Relaxed structures from a DFT study of these cases:
- MoO2Cl2 adsorbed on a full inhibitor layer of aniline (bound by aniline → C6H6N* + H*; 4.5 per nm²) on bare C54-TiSi2(001)
- the reaction MoO2Cl2 → MoO2Cl* + Cl* at a full inhibitor layer of aniline (bound by aniline → C6H6N* + H*; 4.5 per nm²) on bare C54-TiSi2(001)
- the reaction [C6H6N]* + MoO2Cl2 → Cl* + [C6H6N]MoO2Cl* at a full inhibitor layer of aniline (bound by aniline → C6H6N* + H*; 4.5 per nm²) on bare C54-TiSi2(001)
- the reaction MoO2Cl2 → MoOCl2* + O* at a full inhibitor layer of aniline (bound by aniline → C6H6N* + H*; 4.5 per nm²) on bare C54-TiSi2(001)
- MoO2Cl2 adsorbed on a full inhibitor layer of aniline (bound by aniline → C6H6N* + H*; 4.5 per nm²), less one molecule per cell, on bare C54-TiSi2(001)

They can include metastable forms and reference structures, such as a clean host or a free molecule. Learned potentials proposed many of the starting structures, and made any amorphous part.

A slab (C42H49N7Si64Ti32), relaxed in r2SCAN+rVV10 with the first 48 atoms held:
194
Lattice="12.5473 0 0 -1.763 12.492 0 0 0 27.5" pbc="T T F"
Si 4.962 0.254 6
Ti 2.242 0.781 6
Si 12.07 1.307 6
Si 9.447 1.816 6
Ti 6.727 2.342 6
Si 4.008 2.869 6
Si 1.384 3.377 6
Ti 11.212 3.904 6
Si 8.493 4.43 6
Si 5.869 4.939 6
Ti 3.15 5.465 6
Si 0.43 5.992 6
Si 10.354 6.5 6
Ti 7.634 7.027 6
Si 4.915 7.553 6
Si 2.292 8.062 6
Ti -0.428 8.588 6
Si 9.4 9.115 6
Si 6.776 9.623 6
Ti 4.057 10.15 6
Si 1.338 10.676 6
Si -1.286 11.184 6
Ti 8.542 11.711 6
Si 5.822 12.238 6
Ti 0 0 8.127
Si 9.828 0.527 8.127
Si 7.204 1.035 8.127
Ti 4.485 1.562 8.127
Si 1.765 2.088 8.127
Si 11.689 2.596 8.127
Ti 8.97 3.123 8.127
Si 6.25 3.65 8.127
Si 3.627 4.158 8.127
Ti 0.907 4.684 8.127
Si 10.735 5.211 8.127
Si 8.112 5.719 8.127
Ti 5.392 6.246 8.127
Si 2.673 6.773 8.127
Si 0.049 7.281 8.127
Ti 9.877 7.808 8.127
Si 7.158 8.334 8.127
Si 4.534 8.842 8.127
Ti 1.815 9.369 8.127
Si -0.905 9.896 8.127
Si 9.019 10.404 8.127
Ti 6.299 10.931 8.127
Si 3.58 11.457 8.127
Si 0.956 11.965 8.127
Si 5.42 2.579 10.25
Si 9.861 4.182 10.249
Si 4.461 5.2 10.229
Ti 8.074 9.4 10.228
Si 3.57 0.493 10.259
Si 0.897 1.073 10.318
Si 8.052 2.092 10.282
Ti 2.697 3.122 10.292
Si 0.028 3.634 10.283
Ti 7.172 4.69 10.265
Si 1.837 5.727 10.306
Ti 11.656 6.255 10.345
Si 8.943 6.773 10.254
Si 6.303 7.281 10.292
Ti 3.613 7.818 10.281
Si 0.899 8.299 10.299
Si 10.804 8.825 10.296
Si 5.389 9.843 10.284
Si 2.721 10.439 10.254
Ti 0.021 10.918 10.278
Si 9.872 11.446 10.325
Si 7.215 11.998 10.268
Ti 4.522 12.487 10.27
Ti 10.754 1.557 10.359
Si 8.599 8.071 12.218
Si 5.752 1.388 12.33
Si 3.223 1.703 12.319
Si 10.459 3.157 12.319
Si 7.758 3.368 12.325
Si 4.157 6.395 12.258
Si 3.118 9.256 12.304
Si 4.874 11.144 12.333
Si -0.303 12.288 12.334
Ti 4.959 3.871 12.393
Si -0.157 4.954 12.394
Si 0.535 9.528 12.359
Si 7.71 10.671 12.352
Si 10.946 0.137 12.492
Si 2.401 4.447 12.454
Ti 9.412 5.501 12.456
Si 6.683 5.893 12.46
Ti 8.345 0.76 12.608
Ti 0.569 2.464 12.625
Si 11.174 7.55 12.558
Ti 5.87 8.539 12.608
Ti 10.408 10.118 12.614
Ti 2.265 11.695 12.592
Ti 1.461 7.038 12.663
H -1.12 11.693 13.503
H 3.513 3.939 13.629
H 6.126 4.802 13.593
H 0.167 5.947 13.626
H 7.09 9.98 13.59
H 5.519 11.866 13.576
H 11.372 0.457 13.893
N 10.252 6.643 14.109
H 9.588 7.401 14.236
H 9.306 2.001 14.346
N 8.77 1.141 14.481
N 2.094 7.283 14.537
N 9.974 10.008 14.55
N 2.321 11.491 14.545
N 0.656 2.36 14.563
H 3.096 7.103 14.6
N 5.417 8.602 14.561
H 9.066 9.549 14.606
H 0.043 1.539 14.668
H 5.154 9.571 14.745
H 2.144 10.493 14.68
H 5.859 5.993 15.004
H 4.436 1.592 15.114
H -0.532 4.729 15.136
H 2.276 4.408 15.239
H -0.327 8.226 15.197
C 10.396 6.127 15.437
H -0.267 11.131 15.377
C 8.798 0.88 15.835
C 1.122 2.682 15.827
C 11.322 5.169 15.84
C 1.625 7.549 15.812
C 5.616 7.985 15.781
C 10.275 10.463 15.821
H 5.623 11.75 15.799
C 2.585 12.04 15.789
C 5.843 6.604 15.894
C 4.518 0.929 15.967
C 0.324 8.022 16.04
C 1.984 3.765 16.059
H 8.753 7.37 16.074
C -1.028 11.027 16.142
H 10.183 2.486 16.225
C 9.503 6.648 16.386
C 6.276 12.35 16.424
H 8.35 9.892 16.616
C 9.598 1.685 16.669
H 0.002 1.111 16.774
H 3.47 6.994 16.767
H 2.534 10.129 16.795
C 0.704 1.921 16.931
C 2.46 7.35 16.927
H 5.368 9.799 16.905
C 9.326 10.308 16.852
C 2.681 11.2 16.914
C 5.571 8.737 16.97
C 6.019 6.01 17.135
C 4.771 1.444 17.227
C 11.388 4.8 17.179
H 6.202 4.941 17.184
H 4.889 2.514 17.345
C 2.442 4.031 17.34
C -0.13 8.232 17.332
H -0.408 4.088 17.489
H 3.114 4.864 17.496
H -1.143 8.576 17.487
C -0.742 11.386 17.45
C 9.56 6.257 17.711
H 0.231 11.803 17.678
C 6.318 12.159 17.796
C 9.635 1.481 18.036
C 10.518 5.336 18.118
C 1.166 2.196 18.206
C 2.004 7.581 18.212
C 5.751 8.138 18.205
C 9.623 10.672 18.153
H 5.709 11.384 18.244
C 2.926 11.73 18.17
C 4.855 0.609 18.338
C 5.974 6.766 18.302
C 2.047 3.25 18.421
H 8.859 6.683 18.418
C 0.699 8.013 18.426
C 10.87 11.209 18.463
C 8.873 0.47 18.611
H 10.262 2.118 18.649
H 8.875 10.537 18.925
H 0.831 1.58 19.033
H 2.674 7.409 19.048
H 2.982 11.061 19.023
H 5.708 8.748 19.101
H 10.589 5.039 19.157
H 5.05 1.024 19.319
H 6.118 6.297 19.268
H 2.416 3.466 19.417
H 0.33 8.187 19.43
H -1.435 11.478 19.485
H 8.892 0.309 19.682

A slab (C36Cl2H42MoN6O2Si64Ti32), relaxed in r2SCAN+rVV10 with the first 48 atoms held:
185
Lattice="12.5473 0 0 -1.763 12.492 0 0 0 25" pbc="T T F"
Si 4.962 0.254 6
Ti 2.242 0.781 6
Si 12.07 1.307 6
Si 9.447 1.816 6
Ti 6.727 2.342 6
Si 4.008 2.869 6
Si 1.384 3.377 6
Ti 11.212 3.904 6
Si 8.493 4.43 6
Si 5.869 4.939 6
Ti 3.15 5.465 6
Si 0.43 5.992 6
Si 10.354 6.5 6
Ti 7.634 7.027 6
Si 4.915 7.553 6
Si 2.292 8.062 6
Ti -0.428 8.588 6
Si 9.4 9.115 6
Si 6.776 9.623 6
Ti 4.057 10.15 6
Si 1.338 10.676 6
Si -1.286 11.184 6
Ti 8.542 11.711 6
Si 5.822 12.238 6
Ti 0 0 8.127
Si 9.828 0.527 8.127
Si 7.204 1.035 8.127
Ti 4.485 1.562 8.127
Si 1.765 2.088 8.127
Si 11.689 2.596 8.127
Ti 8.97 3.123 8.127
Si 6.25 3.65 8.127
Si 3.627 4.158 8.127
Ti 0.907 4.684 8.127
Si 10.735 5.211 8.127
Si 8.112 5.719 8.127
Ti 5.392 6.246 8.127
Si 2.673 6.773 8.127
Si 0.049 7.281 8.127
Ti 9.877 7.808 8.127
Si 7.158 8.334 8.127
Si 4.534 8.842 8.127
Ti 1.815 9.369 8.127
Si -0.905 9.896 8.127
Si 9.019 10.404 8.127
Ti 6.299 10.931 8.127
Si 3.58 11.457 8.127
Si 0.956 11.965 8.127
Ti 10.77 1.58 10.237
Si 5.391 2.618 10.224
Ti 3.6 7.818 10.228
Si 3.573 0.492 10.278
Si 0.924 1.037 10.317
Si 8.072 2.065 10.276
Ti 2.695 3.125 10.32
Si -0.005 3.619 10.271
Si 9.894 4.162 10.285
Ti 7.172 4.691 10.283
Si 4.429 5.236 10.268
Si 1.841 5.744 10.279
Ti -0.866 6.229 10.281
Si 8.953 6.744 10.282
Si 6.306 7.314 10.288
Si 0.9 8.299 10.288
Si 10.784 8.86 10.303
Ti 8.096 9.371 10.318
Si 5.406 9.839 10.271
Si 2.728 10.421 10.275
Ti 0.036 10.91 10.277
Si 7.231 11.995 10.277
Ti 4.534 12.464 10.312
Si 9.878 11.458 10.364
Si 5.775 1.462 12.256
Si 7.681 3.292 12.307
Si 4.065 6.507 12.3
Si 11.168 7.604 12.32
Si 3.155 9.21 12.317
Si 11.047 0.376 12.382
Si 3.232 1.707 12.357
Si 10.249 2.916 12.356
Ti 4.961 3.894 12.417
Si 2.421 4.519 12.435
Si -0.425 4.906 12.367
Si 6.623 5.952 12.411
Si 8.567 7.92 12.357
Si 0.574 9.528 12.355
Si 7.635 10.785 12.394
Si 5.064 10.983 12.357
Si -0.314 12.216 12.399
Ti 8.435 0.784 12.642
Ti 0.496 2.361 12.602
Ti 9.386 5.416 12.589
Ti 2.349 11.695 12.597
Ti 1.316 6.976 12.688
Ti 5.806 8.492 12.663
Ti 10.308 10.089 12.66
H 11.976 0.973 13.486
H -1.17 11.527 13.538
H 6.151 4.921 13.598
H 0.051 5.702 13.63
H 3.459 4.015 13.651
H 8.798 10.45 13.809
N 0.921 2.811 14.479
N 9.172 5.384 14.53
N 2.716 11.696 14.504
N 8.295 0.926 14.582
H 0.706 3.806 14.568
N 1.632 7.163 14.62
N 5.781 8.39 14.615
H 5.872 2.076 14.678
H 4.709 5.94 14.725
H 8.582 6.192 14.742
H 2.553 7.589 14.738
H 3.431 12.409 14.676
H 9.242 0.661 14.88
H 10.951 3.428 14.947
H 6.132 9.306 14.918
Cl 10.785 9.222 15.046
H 0.578 10.272 15.109
H 1.442 0.289 15.279
H -0.891 6.449 15.287
O 11.157 0.007 15.484
C 6.263 1.764 15.641
C 7.544 1.191 15.713
C 1.394 2.4 15.717
C 9.355 4.664 15.702
C 5.073 6.308 15.675
C 5.609 7.604 15.747
Mo 9.127 10.833 15.709
C 2.494 11.027 15.698
C 10.333 3.664 15.804
O 7.455 10.509 15.766
C 1.147 6.855 15.884
C 1.302 10.325 15.912
C 1.616 1.051 16.03
C -0.188 6.483 16.109
H 1.487 4.414 16.477
H 4.379 11.595 16.572
H 4.477 2.333 16.67
C 1.639 3.366 16.71
H 4.516 4.526 16.707
C 3.433 11.093 16.739
C 5.485 1.945 16.773
C 8.583 4.966 16.837
C 4.947 5.514 16.803
H 7.809 5.724 16.767
H 3.022 7.277 16.847
C 8.031 0.864 16.993
C 10.562 3.023 17.011
C 2.005 6.937 16.994
C 5.963 8.087 17.024
H 9.024 0.443 17.085
H 11.34 2.27 17.07
H 6.349 9.094 17.117
C 1.02 9.78 17.152
C 2.012 0.69 17.308
H 0.08 9.263 17.309
C -0.63 6.2 17.393
H 10.88 5.935 17.547
H 0.391 12.137 17.544
Cl 9.82 10.423 17.867
C 5.979 1.608 18.027
C 2.046 2.997 17.98
C 8.81 4.312 18.036
C 3.143 10.545 17.978
C 7.261 1.078 18.124
C 9.812 3.35 18.136
C 5.331 5.991 18.051
C 5.825 7.289 18.15
C 1.928 9.908 18.2
C 2.221 1.653 18.292
C 1.564 6.616 18.265
C 0.24 6.247 18.477
H 2.213 3.767 18.724
H 3.874 10.625 18.775
H 5.365 1.742 18.909
H 8.201 4.561 18.898
H 5.23 5.366 18.93
H 7.67 0.817 19.094
H 9.998 2.849 19.078
H 2.259 6.682 19.095
H 6.113 7.69 19.115
H 1.695 9.49 19.172
H 2.521 1.351 19.288
H -0.116 6.007 19.471

A slab (C36Cl2H42MoN6O2Si64Ti32), relaxed in r2SCAN+rVV10 with the first 48 atoms held:
185
Lattice="12.5473 0 0 -1.763 12.492 0 0 0 25" pbc="T T F"
Si 4.962 0.254 6
Ti 2.242 0.781 6
Si 12.07 1.307 6
Si 9.447 1.816 6
Ti 6.727 2.342 6
Si 4.008 2.869 6
Si 1.384 3.377 6
Ti 11.212 3.904 6
Si 8.493 4.43 6
Si 5.869 4.939 6
Ti 3.15 5.465 6
Si 0.43 5.992 6
Si 10.354 6.5 6
Ti 7.634 7.027 6
Si 4.915 7.553 6
Si 2.292 8.062 6
Ti -0.428 8.588 6
Si 9.4 9.115 6
Si 6.776 9.623 6
Ti 4.057 10.15 6
Si 1.338 10.676 6
Si -1.286 11.184 6
Ti 8.542 11.711 6
Si 5.822 12.238 6
Ti 0 0 8.127
Si 9.828 0.527 8.127
Si 7.204 1.035 8.127
Ti 4.485 1.562 8.127
Si 1.765 2.088 8.127
Si 11.689 2.596 8.127
Ti 8.97 3.123 8.127
Si 6.25 3.65 8.127
Si 3.627 4.158 8.127
Ti 0.907 4.684 8.127
Si 10.735 5.211 8.127
Si 8.112 5.719 8.127
Ti 5.392 6.246 8.127
Si 2.673 6.773 8.127
Si 0.049 7.281 8.127
Ti 9.877 7.808 8.127
Si 7.158 8.334 8.127
Si 4.534 8.842 8.127
Ti 1.815 9.369 8.127
Si -0.905 9.896 8.127
Si 9.019 10.404 8.127
Ti 6.299 10.931 8.127
Si 3.58 11.457 8.127
Si 0.956 11.965 8.127
Si 5.395 2.613 10.208
Ti 11.643 6.271 10.228
Si 3.589 0.503 10.262
Si 0.956 1.042 10.287
Ti 10.796 1.558 10.285
Si 8.076 2.045 10.265
Ti 2.692 3.158 10.346
Si 0.004 3.67 10.272
Si 9.87 4.163 10.266
Ti 7.15 4.686 10.251
Si 4.397 5.259 10.308
Si 1.815 5.75 10.315
Si 8.897 6.727 10.277
Si 6.341 7.316 10.34
Ti 3.585 7.814 10.257
Si 0.895 8.318 10.269
Si 10.797 8.843 10.283
Ti 8.097 9.362 10.298
Si 5.413 9.827 10.29
Si 2.729 10.404 10.281
Ti 0.022 10.947 10.339
Si 9.823 11.465 10.329
Si 7.24 11.964 10.296
Ti 4.529 12.469 10.267
Si 5.782 1.43 12.232
Si 3.217 1.683 12.32
Si 10.234 2.932 12.337
Si 7.669 3.278 12.274
Si -0.584 4.962 12.264
Si 8.786 7.986 12.346
Si 3.209 9.213 12.349
Si 0.585 9.518 12.332
Si 5.092 11.078 12.298
Ti 0.463 2.394 12.441
Ti 4.997 3.848 12.397
Si 6.638 5.866 12.428
Si 4.14 6.583 12.406
Si 11.219 7.612 12.35
Si 11.171 0.346 12.494
Ti 10.292 10.134 12.491
Si 7.67 10.748 12.458
Si -0.25 12.337 12.507
Ti 8.463 0.796 12.625
Ti 9.345 5.382 12.585
Ti 2.413 11.697 12.594
Si 2.527 4.442 12.707
Ti 1.318 7.026 12.653
Ti 6.012 8.647 12.777
H 10.31 11.781 13.289
H 0.139 5.681 13.459
H 11.872 1.329 13.606
H 6.086 4.876 13.615
O 7.819 8.002 13.699
H 3.783 4.022 13.752
N 1.415 3.645 14.037
H -0.257 11.985 13.962
H 0.773 4.396 14.285
N 8.138 0.952 14.519
N 9.2 5.347 14.532
N 2.642 11.808 14.534
H 6.016 2.572 14.625
N 1.547 7.269 14.585
H 5.135 0.016 14.692
H 2.496 7.63 14.708
H 8.849 0.26 14.821
H 11.197 3.607 14.848
H 8.614 6.147 14.79
N 5.859 9.194 14.869
Mo 8.036 9.71 14.873
Cl 10.487 9.733 14.876
H 5.425 10.114 14.945
H 1.429 1.093 14.959
H 0.573 10.181 15.008
H 5.757 6.518 15.085
H 11.521 6.685 15.178
C 1.881 3.164 15.323
O 7.813 11.29 15.429
C 6.374 2.241 15.592
C 7.498 1.403 15.659
C 1.765 1.828 15.681
C 10.583 3.74 15.73
C 9.492 4.62 15.677
C 0.982 7.13 15.841
C 2.195 11.374 15.77
C 1.073 10.544 15.899
H 2.405 5.136 15.99
C -0.364 6.793 16.03
C 5.469 7.044 15.988
C 5.428 8.438 15.992
C 2.293 4.098 16.272
H 4.803 3.232 16.627
C 5.697 2.631 16.732
Cl 8.395 8.284 16.744
C 8.726 4.799 16.843
H 7.876 5.471 16.817
H 2.824 7.615 16.832
C 7.932 1 16.939
H 11.793 2.45 16.932
C 10.924 3.099 16.91
C 2.846 11.796 16.941
H 3.721 12.428 16.857
H 8.804 0.364 17.022
C 2.017 1.432 16.99
C 1.792 7.319 16.974
H 5.276 5.252 17.139
C 5.206 6.333 17.153
C 5.059 9.099 17.167
H -0.279 9.555 17.223
C 0.595 10.192 17.15
H 5.028 10.184 17.178
H 1.905 0.389 17.259
C -0.866 6.634 17.314
H 10.636 6.394 17.444
C 2.518 3.706 17.584
C 2.376 2.371 17.948
C 6.133 2.227 17.988
C 9.076 4.16 18.019
C 7.259 1.414 18.078
C 10.181 3.314 18.065
C 1.289 7.135 18.248
C 2.374 11.427 18.189
H 2.801 4.456 18.314
C 4.88 6.997 18.329
C 4.79 8.385 18.324
C 1.238 10.632 18.305
C -0.046 6.788 18.427
H 5.595 2.528 18.879
H 8.478 4.325 18.908
H 7.623 1.093 19.047
H 2.548 2.059 18.972
H 10.459 2.824 18.991
H 1.942 7.286 19.1
H 2.895 11.774 19.075
H 4.687 6.437 19.237
H 4.515 8.92 19.226
H 0.86 10.345 19.278
H -0.453 6.651 19.422

A slab (C36Cl2H42MoN6O2Si64Ti32), relaxed in r2SCAN+rVV10 with the first 48 atoms held:
185
Lattice="12.5473 0 0 -1.763 12.492 0 0 0 25" pbc="T T F"
Si 4.962 0.254 6
Ti 2.242 0.781 6
Si 12.07 1.307 6
Si 9.447 1.816 6
Ti 6.727 2.342 6
Si 4.008 2.869 6
Si 1.384 3.377 6
Ti 11.212 3.904 6
Si 8.493 4.43 6
Si 5.869 4.939 6
Ti 3.15 5.465 6
Si 0.43 5.992 6
Si 10.354 6.5 6
Ti 7.634 7.027 6
Si 4.915 7.553 6
Si 2.292 8.062 6
Ti -0.428 8.588 6
Si 9.4 9.115 6
Si 6.776 9.623 6
Ti 4.057 10.15 6
Si 1.338 10.676 6
Si -1.286 11.184 6
Ti 8.542 11.711 6
Si 5.822 12.238 6
Ti 0 0 8.127
Si 9.828 0.527 8.127
Si 7.204 1.035 8.127
Ti 4.485 1.562 8.127
Si 1.765 2.088 8.127
Si 11.689 2.596 8.127
Ti 8.97 3.123 8.127
Si 6.25 3.65 8.127
Si 3.627 4.158 8.127
Ti 0.907 4.684 8.127
Si 10.735 5.211 8.127
Si 8.112 5.719 8.127
Ti 5.392 6.246 8.127
Si 2.673 6.773 8.127
Si 0.049 7.281 8.127
Ti 9.877 7.808 8.127
Si 7.158 8.334 8.127
Si 4.534 8.842 8.127
Ti 1.815 9.369 8.127
Si -0.905 9.896 8.127
Si 9.019 10.404 8.127
Ti 6.299 10.931 8.127
Si 3.58 11.457 8.127
Si 0.956 11.965 8.127
Si 5.386 2.616 10.223
Ti 3.596 7.817 10.227
Si 3.576 0.494 10.281
Si 0.925 1.048 10.306
Ti 10.761 1.562 10.276
Si 8.066 2.067 10.271
Ti 2.689 3.128 10.323
Si -0.014 3.617 10.278
Si 9.891 4.167 10.288
Ti 7.168 4.696 10.286
Si 4.425 5.235 10.266
Si 1.832 5.746 10.277
Ti -0.863 6.234 10.284
Si 8.951 6.754 10.275
Si 6.302 7.311 10.289
Si 0.913 8.304 10.291
Si 10.806 8.824 10.274
Si 5.383 9.842 10.265
Si 2.726 10.427 10.27
Ti 0.032 10.916 10.263
Si 9.869 11.458 10.314
Si 7.243 11.993 10.295
Ti 4.541 12.464 10.294
Ti 8.095 9.395 10.37
Si 5.776 1.438 12.244
Si 7.665 3.293 12.306
Si 4.057 6.497 12.299
Si 11.137 7.608 12.328
Si 8.572 7.929 12.34
Si 3.165 9.235 12.307
Si 0.603 9.56 12.348
Si 5.118 11.018 12.333
Si 11.065 0.241 12.417
Si 3.233 1.708 12.357
Si 10.235 2.932 12.364
Ti 4.952 3.876 12.419
Si 2.426 4.526 12.443
Si -0.458 4.906 12.368
Si 6.593 5.947 12.418
Si -0.291 12.239 12.358
Ti 10.464 10.136 12.476
Ti 8.411 0.807 12.637
Ti 0.47 2.349 12.609
Ti 9.358 5.43 12.592
Ti 5.77 8.472 12.648
Si 7.644 10.74 12.577
Ti 2.35 11.696 12.603
Ti 1.319 6.975 12.665
H -1.119 11.51 13.489
H 11.901 0.966 13.553
H 6.123 4.894 13.601
H 0.059 5.671 13.633
H 3.458 4.018 13.659
H 7.787 10.362 14.017
N 0.906 2.912 14.459
H 0.648 3.896 14.529
N 9.098 5.405 14.532
N 2.652 11.701 14.525
N 8.22 0.832 14.588
H 5.811 2.019 14.607
N 1.638 7.212 14.592
N 5.743 8.482 14.613
H 8.465 6.184 14.721
H 2.596 7.547 14.714
H 3.423 12.358 14.686
H 4.824 5.969 14.803
H 9.007 0.263 14.917
H 6.048 9.422 14.879
H 10.924 3.502 14.979
Cl 10.352 9.532 15.032
H 0.472 10.286 15.069
H -0.944 6.709 15.193
H 1.593 0.44 15.29
C 6.232 1.835 15.588
C 7.503 1.249 15.699
C 1.413 2.551 15.697
C 9.324 4.736 15.725
C 5.1 6.417 15.748
C 2.34 11.113 15.738
C 10.329 3.765 15.845
C 1.095 7.004 15.85
C 5.554 7.746 15.774
C 1.138 10.411 15.915
C 1.724 1.225 16.027
C -0.268 6.73 16.041
O 7.641 10.867 16.273
H 1.364 4.578 16.428
H 4.47 2.531 16.57
C 5.476 2.148 16.704
C 1.595 3.548 16.674
Mo 9.27 10.689 16.74
H 4.147 11.767 16.713
H 7.777 5.802 16.786
C 3.202 11.249 16.839
H 4.605 4.666 16.859
C 8.573 5.067 16.868
C 4.965 5.684 16.916
H 2.964 7.34 16.86
C 8.008 1.058 16.998
C 1.922 7.074 16.985
C 5.813 8.32 17.034
H 9.005 0.654 17.117
H 11.4 2.448 17.145
C 10.606 3.183 17.071
H 6.126 9.355 17.083
O 9.97 12.193 17.059
C 0.787 9.923 17.161
C 2.155 0.913 17.306
C -0.765 6.506 17.316
H -0.142 9.377 17.283
H 10.727 6.303 17.444
H 0.596 12.375 17.56
C 2.037 3.227 17.945
C 5.98 1.929 17.98
C 7.257 1.395 18.112
C 8.853 4.477 18.088
C 2.843 10.754 18.082
C 9.882 3.547 18.203
C 5.262 6.25 18.15
C 1.421 6.822 18.249
C 5.673 7.579 18.198
C 2.309 1.902 18.272
C 1.626 10.107 18.258
C 0.072 6.533 18.426
Cl 9.47 9.253 18.493
H 2.156 4.017 18.677
H 5.382 2.163 18.853
H 3.519 10.886 18.92
H 8.264 4.753 18.956
H 7.681 1.237 19.098
H 5.157 5.669 19.059
H 2.091 6.876 19.1
H 10.111 3.097 19.161
H 5.89 8.05 19.15
H 1.337 9.725 19.23
H 2.64 1.635 19.269
H -0.33 6.342 19.414
